Relaxed structures: P63/mmc CuS(0001) on C2/c BiVO4(110)

8 cells of CuS(0001) on 3 of BiVO4(110), with [5-4-10] along [1-1-2]; the film is strained by +2.1% and −2.8% in the plane and +0.2% along its normal. The learned potential PET-MAD placed the film on the substrate, for up to three pairs of terminations. DFT then relaxed up to 6 Å on each side of the interface, with the rest of the substrate held and the rest of the film rigid, and the same atoms of each slab alone.

The interface (24 Bi, 48 Cu, 96 O, 48 S and 24 V atoms), relaxed in r2SCAN+rVV10:
240
Lattice="-7.6648 6.323 0 -7.6664 -6.323 0 0 0 48" pbc="T T F"
O -9.778 -2.325 7.253
O -4.667 -2.325 7.253
O -7.222 3.998 7.253
Bi -6.342 -4.201 7.486
Bi -8.897 2.122 7.486
Bi -3.786 2.122 7.486
O -13.42 -0.037 7.666
O -8.31 -0.037 7.666
O -3.199 -0.037 7.666
O -8.209 -5.301 8.129
O -10.763 1.022 8.129
O -5.652 1.022 8.129
V -8.828 -1.511 8.329
V -3.718 -1.511 8.329
V -6.272 4.812 8.329
O -7.395 -2.547 8.624
O -9.949 3.776 8.624
O -4.839 3.776 8.624
O -5.26 -4.105 9.338
O -7.814 2.218 9.338
O -2.704 2.218 9.338
V -8.96 -5.154 9.629
V -11.514 1.169 9.629
V -6.404 1.169 9.629
O -9.644 -1.286 9.867
O -4.534 -1.286 9.867
O -7.088 5.037 9.867
O -12.183 -0.229 10.396
O -7.072 -0.229 10.396
O -1.962 -0.229 10.396
O -7.771 -4.564 10.663
Bi -11.449 -2.432 10.724
Bi -6.339 -2.432 10.724
O -10.325 1.76 10.663
O -5.215 1.76 10.663
Bi -8.893 3.891 10.724
Bi -14.027 0.146 11.974
Bi -8.916 0.146 11.974
Bi -3.806 0.146 11.974
O -10.191 -4.097 12.089
O -5.08 -4.097 12.089
O -7.635 2.226 12.089
O -8.228 -2.155 12.317
O -3.117 -2.155 12.317
O -5.672 4.168 12.317
O -10.783 -1.178 12.749
O -5.672 -1.178 12.749
O -8.227 5.145 12.749
V -8.941 -3.512 13.106
V -11.495 2.811 13.106
V -6.385 2.811 13.106
O -7.664 -4.643 13.397
O -10.218 1.681 13.397
O -5.108 1.681 13.397
O -12.773 0.281 13.993
O -7.663 0.281 13.993
O -2.552 0.281 13.993
V -11.496 -0.85 14.284
V -6.385 -0.85 14.284
V -1.275 -0.85 14.284
O -9.654 -3.183 14.641
O -4.543 -3.183 14.641
O -7.098 3.14 14.641
O -12.209 -2.207 15.073
O -7.099 -2.207 15.073
O -9.653 4.116 15.073
O -10.219 -0.305 15.316
O -5.108 -0.305 15.316
O -7.663 6.018 15.316
Bi -6.386 -4.543 15.448
Bi -8.941 1.78 15.448
Bi -3.83 1.78 15.448
Bi -8.941 -1.89 16.622
Bi -3.831 -1.89 16.622
Bi -6.385 4.433 16.622
O -12.774 0.195 16.753
O -7.663 0.195 16.753
O -2.553 0.195 16.753
O -8.229 -4.226 16.997
O -10.784 2.097 16.997
O -5.673 2.097 16.997
O -10.784 -3.249 17.429
O -5.674 -3.249 17.429
O -8.228 3.074 17.429
V -11.497 0.74 17.786
V -6.386 0.74 17.786
V -1.276 0.74 17.786
O -10.22 -0.391 18.077
O -5.109 -0.391 18.077
O -7.664 5.932 18.077
O -12.775 -1.79 18.673
O -7.664 -1.79 18.673
O -2.554 -1.79 18.673
V -11.498 -2.921 18.964
V -6.387 -2.921 18.964
V -8.941 3.402 18.964
O -12.21 1.069 19.321
O -7.099 1.069 19.321
O -1.989 1.069 19.321
O -7.079 -4.288 19.731
O -9.617 2.026 19.738
O -4.502 2.033 19.754
O -5.106 -2.354 19.975
O -10.244 -2.325 19.989
O -7.682 3.983 19.978
Bi -14.078 -0.285 20.099
Bi -8.952 -0.312 20.054
Bi -3.851 -0.307 20.077
Bi -8.994 -4.018 21.336
Bi -11.501 2.316 21.297
Bi -6.432 2.329 21.329
O -12.701 -1.863 21.437
O -7.564 -1.902 21.394
O -2.444 -1.87 21.441
O -10.75 0.122 21.636
O -5.687 0.116 21.67
O -0.566 0.127 21.691
O -13.322 1.163 22.163
O -3.1 1.112 22.348
O -8.177 1.166 22.328
V -11.427 -1.271 22.397
V -6.366 -1.289 22.421
V -8.922 5.064 22.485
O -10.047 -2.324 22.713
O -4.962 -2.322 22.69
O -7.532 4.011 22.75
O -7.921 -3.92 23.426
O -5.367 2.396 23.405
O -10.437 2.406 23.473
V -6.474 -4.923 23.682
V -3.989 1.38 23.806
V -8.975 1.46 23.829
O -7.093 -1.145 23.947
O -12.081 -1.013 23.928
O -2.015 -1.082 23.994
O -14.637 -0.044 24.431
Bi -8.918 -2.265 24.606
Bi -3.861 -2.304 24.576
Bi -6.269 4.174 24.566
O -5.498 -4.088 24.737
O -9.449 0.026 24.652
O -4.573 -0.017 24.654
O -3.105 2.325 24.895
O -8.029 2.356 24.899
Cu -5.493 -0.033 26.553
Cu -9.443 -0.069 26.725
Cu -3.684 3.003 26.735
Cu -7.609 2.957 26.838
Cu -13.267 -0.152 27.104
Cu -1.746 -0.101 27.103
Cu -7.513 -3.187 27.176
S -11.317 -1.156 27.285
S -7.429 -0.986 27.252
Cu -11.364 3.086 27.318
S -5.61 2.063 27.355
S -7.533 5.138 27.39
S -9.411 -4.261 27.488
S -5.623 -4.301 27.5
S -3.691 -1.034 27.502
S -9.48 1.999 27.548
S -11.33 -1.199 29.45
S -7.477 -1.127 29.426
S -5.594 2.002 29.491
S -7.523 5.11 29.54
S -9.401 -4.308 29.604
S -5.61 -4.344 29.623
S -3.687 -1.13 29.621
S -9.453 1.964 29.648
Cu -9.389 -2.107 30.238
Cu -5.571 4.144 30.246
Cu -7.526 -5.403 30.286
Cu -5.632 -2.152 30.268
Cu -11.373 0.899 30.28
Cu -7.479 0.982 30.259
Cu -3.69 1.049 30.27
Cu -9.439 4.143 30.284
S -7.474 -5.208 32.557
Cu -11.307 -3.046 32.556
Cu -7.475 -3.046 32.556
S -9.39 -2.047 32.557
S -5.557 -2.047 32.557
Cu -13.223 0.115 32.556
Cu -9.391 0.115 32.556
Cu -5.558 0.115 32.556
Cu -1.725 0.115 32.556
S -11.306 1.115 32.557
S -7.473 1.115 32.557
S -3.641 1.115 32.557
Cu -11.307 3.277 32.556
Cu -7.474 3.277 32.556
S -9.389 4.277 32.557
S -5.557 4.277 32.557
Cu -7.475 -5.18 34.882
Cu -9.391 -2.019 34.882
Cu -5.558 -2.019 34.882
Cu -11.307 1.143 34.882
Cu -7.474 1.143 34.882
Cu -3.642 1.143 34.882
Cu -9.39 4.304 34.882
Cu -5.558 4.304 34.882
S -9.392 -4.17 35.584
S -5.559 -4.17 35.584
S -11.307 -1.008 35.584
S -7.475 -1.008 35.584
S -3.642 -1.008 35.584
S -9.391 2.153 35.584
S -5.558 2.153 35.584
S -7.474 5.315 35.584
S -9.395 -4.171 37.679
S -5.562 -4.171 37.679
S -11.311 -1.009 37.679
S -7.478 -1.009 37.679
S -3.645 -1.009 37.679
S -9.394 2.152 37.679
S -5.561 2.152 37.679
S -7.477 5.314 37.679
Cu -11.31 -3.165 38.428
Cu -7.477 -3.165 38.428
Cu -13.226 -0.003 38.428
Cu -9.393 -0.003 38.428
Cu -5.56 -0.003 38.428
Cu -1.727 -0.003 38.428
Cu -11.309 3.158 38.428
Cu -7.476 3.158 38.428
Cu -7.487 -5.328 40.723
S -11.32 -3.166 40.703
S -7.487 -3.166 40.703
Cu -9.403 -2.166 40.723
Cu -5.571 -2.166 40.723
S -13.236 -0.005 40.703
S -9.403 -0.005 40.703
S -5.57 -0.005 40.703
S -1.738 -0.005 40.703
Cu -11.319 0.995 40.723
Cu -7.487 0.995 40.723
Cu -3.654 0.995 40.723
S -11.319 3.157 40.703
S -7.486 3.157 40.703
Cu -9.403 4.157 40.723
Cu -5.57 4.157 40.723

The strained slab of P63/mmc CuS(0001) alone (48 Cu and 48 S atoms), relaxed in r2SCAN+rVV10:
96
Lattice="-7.6648 6.323 0 -7.6664 -6.323 0 0 0 26.88" pbc="T T F"
Cu -11.347 -3.25 6.662
Cu -7.514 -3.25 6.662
Cu -13.263 -0.089 6.662
Cu -9.431 -0.089 6.662
Cu -5.598 -0.089 6.662
Cu -1.765 -0.089 6.662
Cu -11.346 3.073 6.662
Cu -7.513 3.073 6.662
S -9.43 -4.242 6.867
S -5.597 -4.242 6.868
S -11.347 -1.081 6.867
S -7.514 -1.08 6.867
S -3.681 -1.08 6.867
S -9.429 2.081 6.868
S -5.596 2.081 6.867
S -7.513 5.242 6.868
S -9.438 -4.256 9.038
S -5.606 -4.256 9.039
S -11.355 -1.095 9.038
S -7.522 -1.095 9.038
S -3.689 -1.095 9.038
S -9.438 2.067 9.039
S -5.605 2.067 9.038
S -7.521 5.228 9.039
Cu -7.525 -5.264 9.774
Cu -9.442 -2.102 9.774
Cu -5.609 -2.102 9.774
Cu -11.357 1.059 9.774
Cu -7.524 1.059 9.774
Cu -3.691 1.059 9.774
Cu -9.441 4.221 9.774
Cu -5.608 4.221 9.774
S -7.453 -5.209 12.053
Cu -11.286 -3.047 12.052
Cu -7.454 -3.047 12.052
S -9.369 -2.047 12.053
S -5.536 -2.047 12.053
Cu -13.202 0.114 12.052
Cu -9.37 0.115 12.052
Cu -5.537 0.115 12.052
Cu -1.704 0.114 12.052
S -11.285 1.114 12.053
S -7.452 1.114 12.053
S -3.62 1.114 12.053
Cu -11.286 3.276 12.052
Cu -7.453 3.276 12.052
S -9.368 4.276 12.053
S -5.536 4.276 12.053
Cu -7.454 -5.181 14.378
Cu -9.37 -2.02 14.378
Cu -5.537 -2.02 14.378
Cu -11.286 1.142 14.378
Cu -7.453 1.142 14.378
Cu -3.621 1.142 14.378
Cu -9.369 4.303 14.378
Cu -5.537 4.303 14.378
S -9.37 -4.171 15.08
S -5.538 -4.171 15.08
S -11.286 -1.009 15.08
S -7.453 -1.009 15.08
S -3.621 -1.009 15.08
S -9.369 2.152 15.08
S -5.537 2.152 15.08
S -7.453 5.314 15.08
S -9.374 -4.172 17.175
S -5.541 -4.172 17.175
S -11.29 -1.01 17.175
S -7.457 -1.01 17.175
S -3.624 -1.01 17.175
S -9.373 2.151 17.175
S -5.54 2.151 17.175
S -7.456 5.313 17.175
Cu -11.289 -3.166 17.925
Cu -7.456 -3.166 17.925
Cu -13.205 -0.004 17.925
Cu -9.372 -0.004 17.925
Cu -5.539 -0.004 17.925
Cu -1.706 -0.004 17.925
Cu -11.288 3.157 17.925
Cu -7.455 3.157 17.925
Cu -7.466 -5.329 20.219
S -11.299 -3.167 20.2
S -7.466 -3.167 20.2
Cu -9.382 -2.167 20.219
Cu -5.55 -2.167 20.219
S -13.215 -0.006 20.2
S -9.382 -0.006 20.2
S -5.549 -0.006 20.2
S -1.716 -0.006 20.2
Cu -11.298 0.994 20.219
Cu -7.466 0.994 20.219
Cu -3.633 0.994 20.219
S -11.298 3.156 20.2
S -7.465 3.156 20.2
Cu -9.382 4.156 20.219
Cu -5.549 4.156 20.219

The interface (24 Bi, 48 Cu, 96 O, 48 S and 24 V atoms), relaxed in r2SCAN+rVV10:
240
Lattice="-7.6648 6.323 0 -7.6664 -6.323 0 0 0 48" pbc="T T F"
O -9.778 -2.325 7.093
O -4.667 -2.325 7.093
O -7.222 3.998 7.093
Bi -6.342 -4.201 7.327
Bi -8.897 2.122 7.327
Bi -3.786 2.122 7.327
O -13.42 -0.037 7.506
O -8.31 -0.037 7.506
O -3.199 -0.037 7.506
O -8.209 -5.301 7.97
O -10.763 1.022 7.97
O -5.652 1.022 7.97
V -8.828 -1.511 8.17
V -3.718 -1.511 8.17
V -6.272 4.812 8.17
O -7.395 -2.547 8.464
O -9.949 3.776 8.464
O -4.839 3.776 8.464
O -5.26 -4.105 9.178
O -7.814 2.218 9.178
O -2.704 2.218 9.178
V -8.96 -5.154 9.469
V -11.514 1.169 9.469
V -6.404 1.169 9.469
O -9.644 -1.286 9.708
O -4.534 -1.286 9.708
O -7.088 5.037 9.708
O -12.183 -0.229 10.236
O -7.072 -0.229 10.236
O -1.962 -0.229 10.236
O -7.771 -4.564 10.504
O -10.325 1.76 10.504
O -5.215 1.76 10.504
Bi -11.449 -2.432 10.564
Bi -6.339 -2.432 10.564
Bi -8.893 3.891 10.564
Bi -14.027 0.146 11.814
Bi -8.916 0.146 11.814
Bi -3.806 0.146 11.814
O -10.191 -4.097 11.929
O -5.08 -4.097 11.929
O -7.635 2.226 11.929
O -8.228 -2.155 12.158
O -3.117 -2.155 12.158
O -5.672 4.168 12.158
O -10.783 -1.178 12.59
O -5.672 -1.178 12.59
O -8.227 5.145 12.59
V -8.941 -3.512 12.946
V -11.495 2.811 12.946
V -6.385 2.811 12.946
O -7.664 -4.643 13.237
O -10.218 1.681 13.237
O -5.108 1.681 13.237
O -12.773 0.281 13.834
O -7.663 0.281 13.834
O -2.552 0.281 13.834
V -11.496 -0.85 14.125
V -6.385 -0.85 14.125
V -1.275 -0.85 14.125
O -9.654 -3.183 14.481
O -4.543 -3.183 14.481
O -7.098 3.14 14.481
O -12.209 -2.207 14.914
O -7.099 -2.207 14.914
O -9.653 4.116 14.914
O -10.219 -0.305 15.157
O -5.108 -0.305 15.157
O -7.663 6.018 15.157
Bi -6.386 -4.543 15.288
Bi -8.941 1.78 15.288
Bi -3.83 1.78 15.288
Bi -8.941 -1.89 16.463
Bi -3.831 -1.89 16.463
Bi -6.385 4.433 16.463
O -12.774 0.195 16.594
O -7.663 0.195 16.594
O -2.553 0.195 16.594
O -8.229 -4.226 16.837
O -10.784 2.097 16.837
O -5.673 2.097 16.837
O -10.784 -3.249 17.27
O -5.674 -3.249 17.27
O -8.228 3.074 17.27
V -11.497 0.74 17.626
V -6.386 0.74 17.626
V -1.276 0.74 17.626
O -10.22 -0.391 17.917
O -5.109 -0.391 17.917
O -7.664 5.932 17.917
O -12.775 -1.79 18.514
O -7.664 -1.79 18.514
O -2.554 -1.79 18.514
V -11.498 -2.921 18.805
V -6.387 -2.921 18.805
V -8.941 3.402 18.805
O -12.21 1.069 19.161
O -7.099 1.069 19.161
O -1.989 1.069 19.161
O -7.081 -4.3 19.537
O -9.624 2.018 19.556
O -4.516 2.023 19.561
O -5.114 -2.373 19.833
O -10.245 -2.346 19.84
O -7.686 3.969 19.827
Bi -8.951 -0.281 19.933
Bi -3.838 -0.278 19.935
Bi -14.067 -0.256 19.951
Bi -8.989 -4.008 21.176
Bi -11.525 2.321 21.159
Bi -6.438 2.331 21.157
O -12.697 -1.879 21.26
O -7.547 -1.882 21.264
O -2.458 -1.866 21.27
O -10.79 0.084 21.505
O -5.678 0.101 21.502
O -0.58 0.099 21.512
O -13.351 1.16 21.917
O -8.219 1.137 22.026
O -3.106 1.148 22.035
V -11.463 -1.308 22.27
V -6.337 -1.294 22.287
V -8.927 5.039 22.312
O -10.092 -2.39 22.592
O -4.954 -2.369 22.569
O -7.572 3.933 22.585
O -5.359 2.424 23.247
O -7.899 -3.899 23.273
O -10.39 2.435 23.315
V -6.485 -4.966 23.475
V -3.987 1.344 23.532
V -9 1.368 23.567
O -12.196 -1.105 23.779
O -7.089 -1.137 23.802
O -2.021 -1.118 23.821
O -14.709 -0.111 24.119
O -9.565 -0.085 24.204
O -4.543 -0.12 24.156
Bi -8.921 -2.225 24.431
Bi -6.371 4.131 24.423
O -5.442 -4.247 24.521
Bi -3.85 -2.275 24.456
O -7.936 2.067 24.687
O -3.071 2.107 24.728
Cu -7.566 1.646 26.605
Cu -3.583 1.678 26.625
Cu -7.453 -4.655 27.291
S -11.406 -0.491 27.339
Cu -11.367 1.677 27.288
Cu -9.381 4.854 27.301
S -5.583 -3.539 27.435
Cu -5.59 -1.354 27.367
S -7.56 -0.431 27.374
S -3.614 -0.416 27.388
S -5.578 2.479 27.355
S -9.44 2.685 27.385
S -7.418 5.822 27.382
S -9.379 -3.662 27.466
Cu -13.232 -1.685 27.459
Cu -9.462 -1.482 27.485
Cu -11.339 -0.527 29.62
Cu -7.503 -0.518 29.646
Cu -9.412 2.636 29.647
Cu -5.58 2.614 29.622
Cu -9.419 -3.688 29.707
Cu -5.579 -3.665 29.685
Cu -3.661 -0.522 29.657
Cu -7.487 5.788 29.654
S -11.342 -2.672 30.403
S -7.502 -2.664 30.417
S -3.655 -2.666 30.412
S -13.247 0.504 30.409
S -9.424 0.492 30.401
S -5.581 0.482 30.4
S -1.738 0.485 30.409
S -7.491 3.643 30.399
S -11.331 -2.676 32.504
S -7.498 -2.676 32.504
S -3.665 -2.676 32.504
S -13.247 0.485 32.504
S -9.414 0.485 32.504
S -5.581 0.485 32.504
S -1.749 0.485 32.504
S -7.497 3.647 32.504
Cu -7.5 -4.828 33.206
Cu -13.248 -1.667 33.206
Cu -9.416 -1.667 33.206
Cu -5.583 -1.667 33.206
Cu -11.332 1.495 33.206
Cu -7.499 1.495 33.206
Cu -3.666 1.495 33.206
Cu -9.415 4.656 33.206
S -7.499 -4.803 35.531
Cu -9.415 -3.803 35.532
Cu -5.582 -3.803 35.532
S -13.248 -1.641 35.531
S -9.415 -1.641 35.531
S -5.582 -1.641 35.531
Cu -11.331 -0.642 35.532
Cu -7.498 -0.642 35.532
Cu -3.666 -0.642 35.532
S -11.331 1.52 35.531
S -7.498 1.52 35.531
S -3.665 1.52 35.531
Cu -9.414 2.52 35.532
Cu -5.582 2.52 35.532
S -9.414 4.682 35.531
Cu -7.498 5.681 35.532
Cu -7.529 -4.802 37.839
Cu -13.278 -1.64 37.839
Cu -9.445 -1.64 37.839
Cu -5.612 -1.64 37.839
Cu -11.361 1.521 37.839
Cu -7.528 1.521 37.839
Cu -3.695 1.521 37.839
Cu -9.444 4.683 37.839
S -11.359 -2.643 38.533
S -7.527 -2.643 38.533
S -3.694 -2.643 38.533
S -13.275 0.519 38.533
S -9.442 0.519 38.533
S -5.61 0.519 38.533
S -1.777 0.519 38.533
S -7.526 3.68 38.533
S -11.366 -2.594 40.718
S -7.533 -2.594 40.718
S -3.7 -2.594 40.718
S -13.282 0.568 40.718
S -9.449 0.568 40.718
S -5.616 0.568 40.718
S -1.784 0.568 40.718
S -7.532 3.729 40.718
Cu -9.449 -3.593 40.923
Cu -5.617 -3.593 40.923
Cu -11.365 -0.431 40.923
Cu -7.533 -0.431 40.923
Cu -3.7 -0.431 40.923
Cu -9.449 2.731 40.923
Cu -5.616 2.731 40.923
Cu -7.532 5.892 40.923

The strained slab of P63/mmc CuS(0001) alone (48 Cu and 48 S atoms), relaxed in r2SCAN+rVV10:
96
Lattice="-7.6648 6.323 0 -7.6664 -6.323 0 0 0 26.88" pbc="T T F"
Cu -7.5 -4.67 6.671
S -9.416 -3.663 6.661
S -5.583 -3.663 6.661
Cu -13.248 -1.508 6.671
Cu -9.415 -1.508 6.671
Cu -5.582 -1.508 6.671
S -11.331 -0.501 6.66
S -7.498 -0.501 6.661
S -3.666 -0.501 6.66
Cu -11.331 1.653 6.673
Cu -7.499 1.654 6.673
Cu -3.666 1.654 6.672
S -9.415 2.661 6.66
S -5.582 2.661 6.661
Cu -9.414 4.815 6.673
S -7.498 5.822 6.66
Cu -9.412 -3.692 8.943
Cu -5.579 -3.692 8.943
Cu -11.328 -0.531 8.943
Cu -7.495 -0.531 8.943
Cu -3.663 -0.531 8.943
Cu -9.412 2.631 8.943
Cu -5.579 2.631 8.943
Cu -7.495 5.792 8.943
S -11.329 -2.676 9.706
S -7.496 -2.676 9.706
S -3.663 -2.676 9.706
S -13.245 0.486 9.706
S -9.412 0.486 9.706
S -5.579 0.486 9.706
S -1.746 0.486 9.706
S -7.495 3.647 9.706
S -11.326 -2.679 11.801
S -7.494 -2.679 11.801
S -3.661 -2.679 11.801
S -13.242 0.483 11.801
S -9.41 0.483 11.801
S -5.577 0.483 11.801
S -1.744 0.483 11.801
S -7.493 3.644 11.801
Cu -7.495 -4.83 12.504
Cu -13.244 -1.669 12.504
Cu -9.411 -1.669 12.504
Cu -5.578 -1.669 12.504
Cu -11.327 1.493 12.504
Cu -7.494 1.493 12.504
Cu -3.661 1.493 12.504
Cu -9.41 4.654 12.504
S -7.494 -4.805 14.828
Cu -9.411 -3.805 14.829
Cu -5.578 -3.805 14.829
S -13.243 -1.643 14.828
S -9.41 -1.643 14.828
S -5.577 -1.643 14.828
Cu -11.327 -0.644 14.829
Cu -7.494 -0.644 14.829
Cu -3.661 -0.644 14.829
S -11.326 1.518 14.828
S -7.493 1.518 14.828
S -3.661 1.518 14.828
Cu -9.41 2.518 14.829
Cu -5.577 2.518 14.829
S -9.409 4.68 14.828
Cu -7.493 5.679 14.829
Cu -7.524 -4.804 17.137
Cu -13.273 -1.642 17.137
Cu -9.44 -1.642 17.137
Cu -5.607 -1.642 17.137
Cu -11.356 1.519 17.137
Cu -7.523 1.519 17.137
Cu -3.69 1.519 17.137
Cu -9.439 4.681 17.137
S -11.355 -2.645 17.83
S -7.522 -2.645 17.83
S -3.689 -2.645 17.83
S -13.271 0.516 17.83
S -9.438 0.516 17.83
S -5.605 0.516 17.83
S -1.772 0.516 17.83
S -7.521 3.678 17.83
S -11.361 -2.596 20.016
S -7.528 -2.596 20.016
S -3.696 -2.596 20.016
S -13.277 0.565 20.016
S -9.444 0.565 20.016
S -5.612 0.565 20.016
S -1.779 0.566 20.016
S -7.528 3.727 20.016
Cu -9.445 -3.595 20.22
Cu -5.612 -3.595 20.22
Cu -11.361 -0.433 20.22
Cu -7.528 -0.433 20.22
Cu -3.695 -0.433 20.22
Cu -9.444 2.728 20.22
Cu -5.611 2.728 20.22
Cu -7.527 5.89 20.22
